Relaxed point defects in La2Zn2AsSbO2 (P4mm)

Each is one defect in a periodic cell, named by the atoms that it adds and removes. Nearby atoms may have rearranged, and its site needn't be the most stable one. Unless it was free, the lattice is the bulk crystal's, which may come from another functional.

Sb in place of one O atom (As8La16O15Sb9Zn16, charge -1), loosely relaxed in r2SCAN:
64
Lattice="-8.316 -8.316 0 8.316 -8.316 0 0 -8.316 9.3668" pbc="T T T"
O 6.179 -8.316 0.023
O -2.075 -4.16 -0.001
La -4.139 -12.462 1.176
La -0.012 -12.476 1.178
La 4.176 -12.482 1.178
La 0.037 -8.313 1.183
La 4.114 -8.315 1.202
La -0.009 -4.15 1.176
La -3.819 -8.317 1.363
La -0.38 -16.62 1.477
As 2.092 -14.534 2.893
As -6.227 -10.413 2.893
As -2.021 -10.406 2.947
As -2.024 -6.223 2.945
As -2.122 -14.533 2.973
As 2.089 -10.382 2.996
As 6.202 -10.407 2.969
As 2.089 -6.243 2.997
Zn 0.037 -18.699 4.418
Zn 2.087 -16.631 4.424
Zn 0.035 -14.561 4.415
Zn 4.159 -14.573 4.405
Zn -2.081 -12.466 4.426
Zn 6.236 -12.478 4.425
Zn -4.157 -10.373 4.403
Zn -2.19 -16.631 4.543
Zn -4.18 -14.59 4.528
Zn 2.088 -12.53 4.481
Zn -6.227 -12.415 4.482
Zn 0.033 -10.356 4.51
Zn 4.14 -10.354 4.523
Zn -1.991 -8.315 4.53
Zn 2.076 -8.315 4.547
Zn 0.031 -6.273 4.507
Sb -0.001 -16.628 6.142
Sb 4.168 -16.631 6.147
Sb -0.046 -20.742 6.155
Sb -0.046 -12.522 6.153
Sb 4.22 -12.531 6.16
Sb -4.096 -12.411 6.161
Sb -4.192 -16.631 6.307
Sb 0.011 -8.314 6.281
La -6.22 -14.159 7.919
La 2.089 -10.783 7.917
La -2.083 -18.737 8.171
La 2.09 -18.664 8.158
La 2.091 -14.595 8.156
La -2.083 -14.521 8.172
La 6.266 -14.533 8.195
La -2.049 -10.412 8.194
O -0.108 -22.72 9.343
O -4.052 -18.845 9.325
O 0.021 -18.684 9.335
Sb -6.295 -16.63 9.316
O -2.005 -16.629 9.335
O 0.022 -14.573 9.334
O 4.142 -14.575 9.349
O -4.058 -14.408 9.317
O -0.094 -10.555 9.317
O -2.073 -20.783 9.362
O 2.084 -20.696 9.353
O 4.141 -18.686 9.351
O 2.083 -16.629 9.351
O 2.089 -12.564 9.351

Sb in place of one Zn atom (As8La16O16Sb9Zn15, charge +1), relaxed in r2SCAN:
64
Lattice="-8.316 -8.316 0 8.316 -8.316 0 0 -8.316 9.3668" pbc="T T T"
O 0.007 -14.56 0.006
O -4.172 -10.387 0.006
O -6.235 -8.315 0.046
O -4.174 -6.242 0.007
O 0.009 -2.071 0.004
La -0.021 -16.633 1.19
La -4.173 -12.503 1.169
La 0.009 -12.443 1.172
La 4.143 -12.442 1.169
La -4.141 -8.315 1.188
La 0.015 -8.313 1.157
La 4.13 -8.317 1.155
La 0.012 -4.186 1.173
As -2.093 -14.533 2.911
As -2.062 -10.418 2.912
As 6.223 -10.417 2.91
As 2.079 -10.331 2.926
As 2.079 -6.299 2.922
As -2.062 -6.215 2.911
As 2.078 -14.192 3.007
As -6.233 -10.752 3.011
Zn -2.148 -16.633 4.354
Sb 2.078 -16.631 4.359
Zn -4.157 -14.566 4.443
Zn 0.005 -10.378 4.446
Zn 4.16 -10.379 4.446
Zn -2.022 -8.316 4.363
Zn 2.079 -8.315 4.435
Zn 0.005 -6.253 4.445
Zn -0.067 -18.863 4.457
Zn -0.071 -14.403 4.464
Zn 4.233 -14.404 4.454
Zn -2.08 -12.474 4.495
Zn 6.236 -12.473 4.495
Zn -4.078 -10.541 4.462
Zn -6.238 -12.701 4.579
Zn 2.075 -12.248 4.581
Sb -0.021 -20.835 6.24
Sb -4.148 -16.63 6.185
Sb -0.119 -16.636 6.154
Sb 4.268 -16.633 6.157
Sb -4.135 -12.517 6.24
Sb -0.023 -12.426 6.242
Sb 4.179 -12.432 6.238
Sb -0.014 -8.316 6.185
La 2.079 -18.721 8.143
La 2.079 -14.541 8.142
La -2.096 -18.725 8.2
La -6.234 -14.562 8.192
La -2.098 -14.534 8.199
La 6.262 -14.54 8.199
La -2.053 -10.406 8.201
La 2.084 -10.383 8.192
O 2.08 -20.776 9.316
O 0.004 -18.699 9.319
O 4.146 -18.698 9.316
O 2.076 -16.63 9.29
O 0.004 -14.56 9.316
O 4.146 -14.564 9.318
O 2.081 -12.485 9.315
O -2.078 -20.789 9.363
O -2.089 -16.63 9.356
O 6.249 -16.631 9.363
O -2.077 -12.473 9.365

La in place of one O atom (As8La17O15Sb8Zn16, charge +1, atomic moments summing to 1 μB), relaxed in r2SCAN:
64
Lattice="-8.316 -8.316 0 8.316 -8.316 0 0 -8.316 9.3668" pbc="T T T"
O 4.224 -10.329 0.009
O 2.124 -8.316 0.018
O 4.225 -6.303 0.009
O 6.473 -8.316 0.275
La 0.062 -12.458 1.103
La -3.983 -8.315 1.099
La 0.063 -4.177 1.1
La -4.099 -12.477 1.186
La 4.216 -12.472 1.188
La 0.02 -8.316 1.159
La 4.191 -8.316 1.285
La -0.586 -16.632 2.615
As 1.992 -14.613 2.808
As -6.325 -10.333 2.808
As 2.044 -10.399 2.948
As -2.072 -10.316 2.858
As -2.072 -6.314 2.859
As 2.046 -6.236 2.947
As -2.261 -14.271 3.096
As 6.057 -10.677 3.099
Zn 4.115 -14.64 4.282
Zn -4.201 -10.308 4.282
Zn 2.065 -12.533 4.364
Zn -6.251 -12.418 4.361
Zn -0.011 -10.37 4.432
Zn -2.065 -8.316 4.398
Zn 2.07 -8.316 4.427
Zn -0.01 -6.261 4.432
Zn -0.059 -18.916 4.499
Zn 2.137 -16.631 4.453
Zn -0.064 -14.346 4.498
Zn 6.257 -12.713 4.471
Zn -2.06 -12.235 4.469
Zn -4.278 -14.493 4.571
Zn 4.036 -10.456 4.57
Zn -2.468 -16.634 4.654
Sb -0.059 -16.632 5.998
Sb 4.196 -16.633 6.13
Sb 4.165 -12.664 6.128
Sb -4.15 -12.285 6.128
Sb 0.027 -20.84 6.191
Sb 0.024 -12.423 6.191
Sb -0.019 -8.316 6.164
Sb -4.348 -16.632 6.356
La -5.992 -14.21 7.867
La 2.324 -10.737 7.867
La -2.01 -18.738 8.093
La -2.011 -14.527 8.093
La 2.151 -18.636 8.156
La 2.152 -14.629 8.156
La 6.25 -14.56 8.203
La -2.066 -10.388 8.203
O 0.143 -22.735 9.11
O 0.143 -10.53 9.11
O -2.019 -16.632 9.242
O -2.037 -20.806 9.305
O 2.179 -20.701 9.304
O -4.108 -18.743 9.255
O 0.034 -18.7 9.286
La -7.655 -16.632 9.288
O 0.033 -14.565 9.283
O -4.108 -14.52 9.256
O 2.18 -12.563 9.303
O -2.038 -12.458 9.305

La in place of one O atom (As8La17O15Sb8Zn16, charge +3), loosely relaxed in r2SCAN:
64
Lattice="-8.316 -8.316 0 8.316 -8.316 0 0 -8.316 9.3668" pbc="T T T"
O 2.147 -8.315 0.022
O 6.635 -8.316 0.12
La 0.06 -12.431 1.096
La 0.059 -4.197 1.099
La -4.124 -12.485 1.211
La 4.191 -12.459 1.21
La -3.962 -8.318 1.206
La 0.04 -8.317 1.174
La 4.218 -8.317 1.246
La -0.387 -16.642 2.728
As -6.304 -10.361 2.85
As 2.013 -14.588 2.851
As 2.047 -10.393 2.93
As -2.052 -10.337 2.855
As -2.054 -6.292 2.856
As 2.045 -6.242 2.931
As -2.305 -14.422 3.12
As 6.012 -10.523 3.118
Zn 4.151 -14.623 4.295
Zn -4.163 -10.323 4.294
Zn 6.256 -12.636 4.396
Zn -6.269 -12.457 4.376
Zn 2.049 -12.494 4.377
Zn -2.06 -12.31 4.394
Zn 0.003 -10.396 4.422
Zn -2.056 -8.315 4.389
Zn 2.098 -8.318 4.372
Zn 0.001 -6.235 4.424
Zn -0.053 -18.929 4.504
Zn 2.214 -16.634 4.494
Zn -0.055 -14.337 4.507
Zn -4.326 -14.525 4.598
Zn 3.99 -10.423 4.599
Zn -2.433 -16.638 4.745
Sb -0.018 -16.634 6.029
Sb 4.244 -16.631 6.144
Sb 4.179 -12.644 6.098
Sb -4.137 -12.306 6.094
Sb 0.014 -8.317 6.129
Sb -0.025 -20.823 6.189
Sb -0.024 -12.441 6.186
Sb -4.393 -16.628 6.407
La -6.032 -14.115 7.838
La 2.285 -10.84 7.836
La -2.04 -18.707 8.132
La 2.148 -18.61 8.143
La 2.149 -14.652 8.143
La -2.04 -14.556 8.135
La 6.235 -14.477 8.131
La -2.08 -10.468 8.13
O 0.153 -22.715 9.072
O 0.154 -10.551 9.068
La -7.781 -16.634 9.22
O -2.065 -20.778 9.324
O 2.176 -20.667 9.308
O -4.207 -18.688 9.282
O 0.028 -18.688 9.282
O 4.252 -18.634 9.348
O -2.056 -16.632 9.309
O -4.207 -14.576 9.287
O 0.028 -14.574 9.284
O 2.175 -12.598 9.311
O -2.064 -12.483 9.324
O 4.252 -14.628 9.351

La in place of one O atom (As8La17O15Sb8Zn16, charge +5), loosely relaxed in r2SCAN:
64
Lattice="-8.316 -8.316 0 8.316 -8.316 0 0 -8.316 9.3668" pbc="T T T"
O 2.094 -8.315 0.002
O 6.387 -8.316 0.225
La 0.077 -12.458 1.109
La 0.077 -4.172 1.11
La -4.149 -12.488 1.166
La 4.167 -12.46 1.164
La -3.904 -8.314 1.219
La 0.033 -8.316 1.171
La 4.094 -8.316 1.248
La -0.592 -16.634 2.131
As 1.999 -14.632 2.828
As -6.322 -10.317 2.828
As -2.073 -10.363 2.853
As -2.074 -6.272 2.852
As 2.062 -10.419 2.961
As 2.064 -6.213 2.962
As -2.261 -14.521 3.137
As 6.059 -10.433 3.134
Zn 4.112 -14.648 4.289
Zn -4.205 -10.299 4.287
Zn 6.266 -12.599 4.39
Zn -2.051 -12.355 4.39
Zn -0.007 -10.418 4.4
Zn -2.097 -8.317 4.426
Zn 2.072 -8.316 4.421
Zn -0.007 -6.214 4.4
Zn 0.006 -18.761 4.499
Zn 2.098 -16.633 4.468
Zn 0.006 -14.503 4.494
Zn 2.065 -12.556 4.452
Zn -6.251 -12.395 4.452
Zn -4.313 -14.526 4.622
Zn 4.002 -10.422 4.62
Zn -2.276 -16.638 4.822
Sb 4.188 -16.631 6.141
Sb 4.245 -12.666 6.095
Sb -4.072 -12.281 6.095
Sb -0.05 -20.784 6.157
Sb -0.014 -16.63 6.16
Sb -0.052 -12.482 6.154
Sb -0.019 -8.315 6.152
Sb -4.379 -16.632 6.41
La -6.006 -14.015 7.709
La 2.313 -10.93 7.71
La 2.115 -18.603 8.123
La 2.115 -14.658 8.123
La -2.034 -18.737 8.157
La 6.252 -14.6 8.244
La -2.034 -14.526 8.156
La -2.067 -10.347 8.24
La -7.153 -16.633 9.017
O 0.189 -22.998 9.274
O 2.133 -20.699 9.262
O -4.259 -18.664 9.261
O 0.02 -18.716 9.313
O -2.045 -16.631 9.313
O -4.26 -14.599 9.258
O 0.019 -14.547 9.313
O 2.133 -12.563 9.263
O 0.188 -10.267 9.271
O -2.037 -20.831 9.359
O 4.19 -18.662 9.361
O 4.191 -14.601 9.362
O -2.037 -12.432 9.357

La in place of one O atom (As8La17O15Sb8Zn16, charge -1, atomic moments summing to 1.1 μB), loosely relaxed in r2SCAN:
64
Lattice="-8.316 -8.316 0 8.316 -8.316 0 0 -8.316 9.3668" pbc="T T T"
O 4.216 -10.34 0.007
O 2.125 -8.316 0.018
O 4.216 -6.292 0.008
La -7.676 -8.317 0.176
O 6.397 -8.316 0.181
La 0.055 -12.491 1.103
La -4.007 -8.317 1.076
La 0.054 -4.143 1.103
La -4.099 -12.47 1.175
La 4.217 -12.478 1.174
La 0.023 -8.316 1.162
La 4.221 -8.316 1.293
La -0.52 -16.631 2.752
As 2.008 -14.635 2.768
As -6.307 -10.31 2.77
As -2.049 -10.311 2.866
As -2.051 -6.319 2.864
As -2.253 -14.227 3.046
As 6.071 -10.721 3.044
As 2.042 -10.372 2.961
As 2.042 -6.262 2.96
Zn 4.111 -14.625 4.254
Zn 2.076 -12.54 4.278
Zn -6.24 -12.409 4.277
Zn -4.204 -10.321 4.257
Zn -2.034 -8.315 4.416
Zn -0.061 -18.915 4.49
Zn 2.12 -16.631 4.469
Zn -0.066 -14.348 4.489
Zn 6.256 -12.713 4.482
Zn -2.061 -12.234 4.483
Zn 4.065 -10.434 4.547
Zn 0.001 -10.343 4.473
Zn 2.076 -8.318 4.463
Zn 0.001 -6.288 4.471
Zn -4.255 -14.515 4.55
Zn -2.531 -16.634 4.654
Sb -0.08 -16.631 6.052
Sb 4.189 -16.631 6.112
Sb 4.146 -12.652 6.114
Sb -4.17 -12.298 6.115
Sb 0.056 -20.827 6.172
Sb 0.057 -12.437 6.173
Sb -0.005 -8.317 6.24
Sb -4.367 -16.634 6.405
La -6.039 -14.25 7.889
La 2.277 -10.702 7.885
La -2.007 -18.74 8.091
La -2.007 -14.524 8.091
La 2.149 -18.643 8.169
La 2.149 -14.62 8.17
La 6.255 -14.577 8.192
La -2.061 -10.371 8.191
O 0.139 -22.705 9.046
O 0.139 -10.561 9.045
O -4.094 -18.751 9.239
O -2.01 -16.632 9.243
O -4.093 -14.514 9.241
O -2.04 -20.805 9.292
O 2.171 -20.702 9.317
O 0.034 -18.706 9.296
O 0.033 -14.559 9.295
O 2.171 -12.563 9.318
O -2.041 -12.459 9.291

La in place of one O atom (As8La17O15Sb8Zn16, charge +2, atomic moments summing to 0.4 μB), relaxed in r2SCAN:
64
Lattice="-8.316 -8.316 0 8.316 -8.316 0 0 -8.316 9.3668" pbc="T T T"
La 0.127 -16.631 0.162
La 0.015 -12.465 1.09
La 4.224 -8.316 1.109
La 0.014 -4.166 1.09
La -4.147 -12.473 1.195
La 4.169 -12.475 1.196
La -4.006 -8.316 1.21
La 0.043 -8.316 1.152
As 2.115 -14.534 2.947
As -6.2 -10.418 2.947
As 2.051 -10.359 2.879
As -2.013 -10.345 2.882
As -2.018 -6.287 2.884
As 2.054 -6.274 2.878
As -2.18 -14.487 3.029
As 6.135 -10.462 3.03
La -0.083 -16.635 3.079
Zn 4.249 -14.592 4.377
Zn -6.263 -12.551 4.371
Zn 6.269 -12.579 4.383
Zn -2.045 -12.37 4.382
Zn 2.053 -12.4 4.369
Zn -4.064 -10.356 4.375
Zn 0.04 -10.348 4.43
Zn -1.977 -8.317 4.439
Zn 2.095 -8.317 4.374
Zn 0.039 -6.283 4.427
Zn -4.267 -14.573 4.462
Zn 4.047 -10.376 4.462
Zn 0.003 -19.018 4.557
Zn 2.362 -16.637 4.588
Zn 0.004 -14.247 4.553
Zn -2.396 -16.633 4.672
Sb 0.015 -16.629 6.07
Sb 4.162 -12.518 6.079
Sb -4.152 -12.433 6.079
Sb -0.005 -20.889 6.216
Sb 4.307 -16.631 6.211
Sb -0.005 -12.378 6.215
Sb 0.09 -8.314 6.192
Sb -4.328 -16.633 6.321
La -6.087 -14.283 7.916
La 2.228 -10.664 7.915
La 6.152 -14.433 8.018
La -2.163 -10.515 8.017
La -2.07 -18.703 8.14
La 2.111 -18.68 8.131
La -2.07 -14.56 8.141
La 2.11 -14.583 8.132
O 0.063 -22.734 9.058
O 6.247 -16.632 9.101
O 0.063 -10.529 9.057
O -2.095 -20.759 9.315
O 2.132 -20.743 9.313
O -4.198 -18.665 9.314
O 0.012 -18.708 9.285
O 4.184 -18.716 9.311
O -2.064 -16.632 9.325
O 2.129 -16.632 9.311
O -4.198 -14.598 9.315
O 0.011 -14.555 9.286
O 4.184 -14.547 9.312
O -2.095 -12.503 9.315
O 2.131 -12.52 9.313

La in place of one As atom (As7La17O16Sb8Zn16, charge +2), loosely relaxed in r2SCAN:
64
Lattice="-8.316 -8.316 0 8.316 -8.316 0 0 -8.316 9.3668" pbc="T T T"
O 2.081 -8.329 0.008
O 0.004 -6.237 0.005
O 4.15 -6.235 0.005
O 2.082 -4.143 0.006
O 2.087 -12.554 0.222
O -6.228 -8.227 0.216
O -4.19 -6.237 0.15
O 0.001 -14.552 0.264
La -4.19 -12.497 1.21
La 4.416 -12.286 1.244
La -3.902 -8.502 1.249
La 0.026 -8.287 1.204
La 4.127 -8.29 1.208
La 0.028 -4.185 1.204
La -0.26 -16.834 1.278
La -0.259 -12.271 1.281
La 2.074 -14.549 1.464
As -2.177 -14.554 2.96
As 2.076 -10.436 2.993
As -6.241 -10.349 2.991
As -1.999 -6.237 2.966
As 2.079 -6.236 3.006
As -2.074 -10.388 3.09
As 6.244 -10.405 3.092
Zn 0.239 -14.554 4.105
Zn 3.926 -14.55 4.12
Zn 2.078 -16.445 4.355
Zn 2.081 -12.66 4.354
Zn -2.053 -16.548 4.544
Zn -4.166 -14.554 4.47
Zn -2.054 -12.563 4.548
Zn -6.24 -12.455 4.524
Zn 4.113 -10.441 4.538
Zn -4.204 -10.348 4.536
Zn 2.075 -8.335 4.527
Zn 0.013 -6.237 4.459
Zn 0.057 -18.676 4.564
Zn 6.211 -12.567 4.566
Zn 0.054 -10.431 4.561
Zn -2.108 -8.225 4.563
Sb -4.157 -16.646 6.247
Sb 4.113 -16.567 6.183
Sb 0.04 -16.545 6.176
Sb 0.043 -12.561 6.173
Sb -4.162 -12.463 6.245
Sb 4.113 -12.537 6.185
Sb 0.019 -20.803 6.264
Sb 0.012 -8.306 6.262
La -6.163 -14.548 7.727
La -2.072 -18.716 8.066
La -2.074 -10.391 8.07
La -2.069 -14.552 8.209
La 2.088 -14.553 8.156
La 6.246 -14.551 8.233
La 2.078 -18.746 8.255
La 2.079 -10.36 8.252
O -2.122 -20.75 9.334
O -4.124 -18.722 9.345
O -0.036 -18.698 9.341
O 4.191 -18.696 9.345
O -2.032 -16.664 9.315
O 6.194 -16.669 9.331
O -2.029 -12.442 9.315
O -0.033 -10.407 9.338

La in place of one As atom (As7La17O16Sb8Zn16, charge +4), loosely relaxed in r2SCAN:
64
Lattice="-8.316 -8.316 0 8.316 -8.316 0 0 -8.316 9.3668" pbc="T T T"
O 2.085 -8.329 0.017
O -0.018 -6.236 0.004
O 4.173 -6.236 0.023
O 2.085 -4.144 0.013
O 2.079 -12.55 0.24
O -6.238 -8.235 0.234
O -4.271 -6.233 0.157
O 0.07 -14.55 0.28
La -0.237 -16.894 1.24
La -4.181 -12.488 1.21
La 4.395 -12.261 1.215
La -0.243 -12.209 1.243
La -3.929 -8.525 1.209
La 0.018 -8.288 1.191
La 4.137 -8.3 1.209
La 0.019 -4.183 1.192
La 2.033 -14.552 1.468
As -1.987 -14.553 2.97
As 2.07 -10.439 2.973
As -6.245 -10.348 2.977
As -2.19 -6.238 2.954
As 2.069 -6.236 3.012
As -2.077 -10.383 3.063
As 6.242 -10.408 3.068
Zn 2.086 -16.462 4.36
Zn 0.145 -14.553 4.444
Zn 3.988 -14.552 4.399
Zn 2.086 -12.643 4.357
Zn 0.051 -18.71 4.525
Zn -2.035 -16.591 4.541
Zn -4.108 -14.553 4.484
Zn -6.239 -12.456 4.526
Zn -2.035 -12.517 4.539
Zn 6.217 -12.534 4.543
Zn -4.204 -10.372 4.496
Zn 0.049 -10.397 4.522
Zn 4.111 -10.419 4.495
Zn -2.101 -8.259 4.54
Zn 2.076 -8.333 4.525
Zn -0.048 -6.236 4.479
Sb -4.137 -16.643 6.225
Sb 0.086 -16.599 6.19
Sb 4.097 -16.594 6.179
Sb -4.138 -12.464 6.226
Sb 0.087 -12.511 6.188
Sb 4.096 -12.513 6.179
Sb -0.002 -8.296 6.246
Sb 0.002 -20.809 6.251
La -6.149 -14.555 7.728
La -2.079 -18.717 8.047
La -2.077 -10.387 8.048
La 2.084 -18.723 8.229
La -2.075 -14.553 8.197
La 2.097 -14.554 8.198
La 6.261 -14.554 8.245
La 2.081 -10.379 8.23
O -2.112 -20.755 9.322
O -4.124 -18.741 9.317
O -0.038 -18.672 9.309
O 4.194 -18.68 9.318
O -2.049 -16.662 9.288
O 6.206 -16.666 9.323
O -2.047 -12.442 9.288
O -0.038 -10.434 9.309

La in place of one As atom (As7La17O16Sb8Zn16, charge -2), loosely relaxed in r2SCAN:
64
Lattice="-8.316 -8.316 0 8.316 -8.316 0 0 -8.316 9.3668" pbc="T T T"
O -0.019 -14.551 0.033
O 2.034 -12.51 0.115
O -6.286 -8.277 0.118
O -4.313 -6.238 0.23
La -0.177 -16.919 1.163
La -4.193 -12.479 1.176
La -0.17 -12.191 1.161
La 0.02 -8.259 1.188
La 4.124 -8.31 1.175
La 0.019 -4.212 1.19
La 4.214 -12.374 1.289
La -4.098 -8.414 1.291
La 1.619 -14.551 1.988
As -6.255 -10.528 2.942
As 2.058 -10.258 2.945
As 2.209 -6.237 2.904
As -1.789 -14.553 2.997
As -1.931 -6.241 2.983
As -2.09 -10.398 3.054
As 6.223 -10.393 3.052
Zn 3.858 -14.543 4.05
Zn 2.159 -16.481 4.163
Zn 2.139 -12.62 4.152
Zn -4.009 -14.554 4.385
Zn -6.215 -12.538 4.41
Zn 2.102 -8.25 4.417
Zn 0.117 -6.237 4.446
Zn 0.083 -18.683 4.512
Zn -1.957 -16.58 4.545
Zn -1.957 -12.53 4.547
Zn -4.23 -10.384 4.517
Zn 0.08 -10.421 4.519
Zn 4.084 -10.408 4.515
Zn 6.206 -12.56 4.562
Zn -2.109 -8.234 4.564
Zn 0.464 -14.551 4.714
Sb 0.049 -20.807 6.202
Sb -4.152 -16.578 6.179
Sb 4.118 -16.637 6.198
Sb -4.156 -12.53 6.18
Sb 4.111 -12.476 6.19
Sb 0.046 -8.295 6.207
Sb 0.041 -16.687 6.298
Sb 0.04 -12.419 6.302
La -2.142 -18.659 8.063
La -6.238 -14.551 8.115
La 2.111 -14.552 8.092
La -2.145 -10.447 8.063
La 2.09 -18.709 8.157
La -2.106 -14.552 8.216
La 6.266 -14.55 8.162
La 2.09 -10.39 8.16
O -2.122 -20.73 9.303
O -4.171 -18.695 9.335
O 4.143 -18.725 9.334
O -0.046 -18.622 9.287
O 6.194 -16.69 9.301
O 2.093 -16.623 9.336
O -0.001 -14.551 9.315
O 4.179 -14.552 9.338
O 2.092 -12.479 9.335
O -0.048 -10.483 9.285
O -2.108 -16.61 9.361
O -2.109 -12.495 9.363

La in place of one As atom (As7La17O16Sb8Zn16, charge -4, atomic moments summing to 1.2 μB), loosely relaxed in r2SCAN:
64
Lattice="-8.316 -8.316 0 8.316 -8.316 0 0 -8.316 9.3668" pbc="T T T"
O 2.085 -8.309 0.007
O 2.085 -4.162 0.007
O 0.019 -14.553 0.086
O 2.09 -12.491 0.09
O -6.226 -8.299 0.091
O -4.178 -6.237 0.08
La -4.183 -12.5 1.223
La 0.029 -8.293 1.219
La 4.133 -8.29 1.223
La 0.028 -4.179 1.22
La -0.147 -16.781 1.292
La -0.146 -12.327 1.291
La 4.303 -12.327 1.289
La -4.011 -8.462 1.291
La 2.081 -14.552 1.798
As 2.074 -6.238 2.925
As -2.159 -14.553 2.995
As -6.246 -10.481 2.974
As 2.07 -10.305 2.973
As -2.026 -6.237 2.982
As -2.087 -10.4 3.083
As 6.23 -10.391 3.083
Zn 2.084 -16.401 4.159
Zn 0.271 -14.551 4.228
Zn 3.899 -14.553 4.245
Zn 2.086 -12.703 4.158
Zn -6.245 -12.518 4.427
Zn 2.075 -8.272 4.429
Zn 0.014 -6.236 4.439
Zn -2.014 -16.556 4.547
Zn -4.198 -14.552 4.451
Zn -2.013 -12.553 4.548
Zn 6.176 -12.542 4.537
Zn -2.138 -8.25 4.536
Zn 0.067 -18.659 4.561
Zn 0.068 -10.446 4.56
Zn 4.076 -10.449 4.552
Zn -4.24 -10.341 4.553
Sb 0.022 -20.812 6.206
Sb -4.174 -16.617 6.208
Sb -4.176 -12.489 6.206
Sb 0.022 -8.292 6.207
Sb 0.033 -16.616 6.257
Sb 4.141 -16.633 6.261
Sb 0.034 -12.486 6.258
Sb 4.141 -12.475 6.263
La -6.21 -14.553 8.032
La -2.069 -18.715 8.11
La 2.091 -14.552 8.11
La -2.07 -10.388 8.11
La 2.089 -18.734 8.208
La -2.093 -14.552 8.212
La 6.28 -14.552 8.208
La 2.09 -10.37 8.207
O -0.016 -18.684 9.348
O -2.049 -16.646 9.35
O -2.05 -12.458 9.348
O -0.016 -10.421 9.345
O -2.101 -20.771 9.363
O -4.136 -18.731 9.353
O 4.18 -18.689 9.352
O 6.215 -16.649 9.363
O 0.003 -14.552 9.366
O 4.156 -14.552 9.352

La in place of one As atom (As7La17O16Sb8Zn16, charge +3, atomic moments summing to 0.5 μB), loosely relaxed in r2SCAN:
64
Lattice="-8.316 -8.316 0 8.316 -8.316 0 0 -8.316 9.3668" pbc="T T T"
O 2.081 -8.326 0.011
O -0.007 -6.235 0.003
O 4.16 -6.236 0.011
O 2.081 -4.144 0.01
O -4.227 -6.236 0.145
O 2.081 -12.554 0.226
O -6.234 -8.233 0.225
O 0.027 -14.552 0.28
La -4.188 -12.497 1.21
La 4.399 -12.271 1.23
La -3.912 -8.516 1.229
La 0.023 -8.284 1.199
La 4.128 -8.291 1.21
La 0.023 -4.186 1.199
La -0.253 -16.863 1.26
La -0.251 -12.242 1.261
La 2.058 -14.551 1.462
As -2.086 -14.553 2.967
As 2.073 -10.435 2.982
As -6.242 -10.349 2.984
As -2.094 -6.237 2.953
As 2.069 -6.236 3.011
As -2.073 -10.385 3.078
As 6.244 -10.408 3.078
Zn 0.216 -14.553 4.271
Zn 3.946 -14.552 4.264
Zn 2.083 -16.461 4.358
Zn 2.085 -12.644 4.356
Zn 0.055 -18.69 4.55
Zn -2.043 -16.571 4.541
Zn -4.135 -14.553 4.47
Zn -6.241 -12.456 4.525
Zn -2.044 -12.538 4.546
Zn -4.201 -10.356 4.52
Zn 0.054 -10.417 4.548
Zn 4.114 -10.434 4.52
Zn 2.075 -8.333 4.526
Zn -0.027 -6.237 4.464
Zn 6.219 -12.551 4.552
Zn -2.099 -8.241 4.55
Sb -4.148 -16.642 6.235
Sb 0.06 -16.564 6.179
Sb 4.109 -16.574 6.179
Sb -4.151 -12.462 6.236
Sb 0.062 -12.543 6.179
Sb 4.11 -12.534 6.181
Sb 0.011 -20.808 6.257
Sb 0.009 -8.3 6.257
La -6.16 -14.553 7.722
La -2.075 -18.719 8.061
La -2.077 -10.387 8.061
La 2.081 -18.733 8.242
La -2.074 -14.552 8.204
La 2.092 -14.551 8.175
La 6.258 -14.552 8.242
La 2.082 -10.37 8.239
O -2.119 -20.754 9.33
O -4.124 -18.733 9.334
O -0.035 -18.684 9.326
O 4.191 -18.686 9.334
O -2.039 -16.664 9.301
O 6.196 -16.667 9.328
O -2.041 -12.44 9.304
O -0.035 -10.42 9.323

La in place of one As atom (As7La17O16Sb8Zn16, charge +1, atomic moments summing to 0.5 μB), loosely relaxed in r2SCAN:
64
Lattice="-8.316 -8.316 0 8.316 -8.316 0 0 -8.316 9.3668" pbc="T T T"
O 2.078 -8.322 0.001
O 2.078 -4.15 0.002
O -4.201 -6.236 0.147
O 2.086 -12.532 0.223
O -6.23 -8.253 0.22
O -0.005 -14.552 0.262
La -4.197 -12.51 1.209
La 0.03 -8.281 1.202
La 4.119 -8.283 1.207
La 0.03 -4.19 1.203
La -0.249 -16.846 1.287
La -0.249 -12.259 1.286
La 4.393 -12.278 1.261
La -3.923 -8.509 1.264
La 2.06 -14.55 1.469
As -2.167 -14.552 2.979
As -6.24 -10.436 2.974
As 2.077 -10.355 2.975
As -2.006 -6.235 2.973
As 2.076 -6.238 2.996
As -2.067 -10.391 3.101
As 6.248 -10.4 3.102
Zn 0.261 -14.553 4.118
Zn 3.906 -14.554 4.092
Zn 2.092 -16.43 4.239
Zn 2.093 -12.677 4.24
Zn -4.173 -14.553 4.471
Zn -6.241 -12.471 4.52
Zn 4.103 -10.439 4.537
Zn -4.213 -10.35 4.535
Zn 2.076 -8.319 4.52
Zn 0.014 -6.236 4.46
Zn 0.076 -18.677 4.572
Zn -2.036 -16.54 4.578
Zn -2.036 -12.566 4.58
Zn 6.2 -12.568 4.584
Zn 0.077 -10.428 4.57
Zn -2.116 -8.222 4.581
Sb 0.061 -16.569 6.187
Sb 4.104 -16.588 6.189
Sb 0.062 -12.536 6.187
Sb 4.104 -12.518 6.191
Sb 0.019 -20.812 6.271
Sb -4.162 -16.634 6.252
Sb -4.163 -12.471 6.251
Sb 0.019 -8.293 6.269
La -6.153 -14.552 7.737
La -2.079 -18.716 8.07
La 2.087 -14.552 8.142
La -2.078 -10.388 8.069
La 2.08 -18.74 8.249
La -2.077 -14.552 8.208
La 6.254 -14.551 8.234
La 2.082 -10.367 8.25
O -2.118 -20.752 9.346
O -0.038 -18.691 9.344
O -2.043 -16.66 9.324
O 6.199 -16.667 9.345
O -2.042 -12.444 9.324
O -0.036 -10.412 9.343
O -4.126 -18.729 9.356
O 4.19 -18.692 9.352
O -0.004 -14.551 9.364
O 4.155 -14.553 9.359
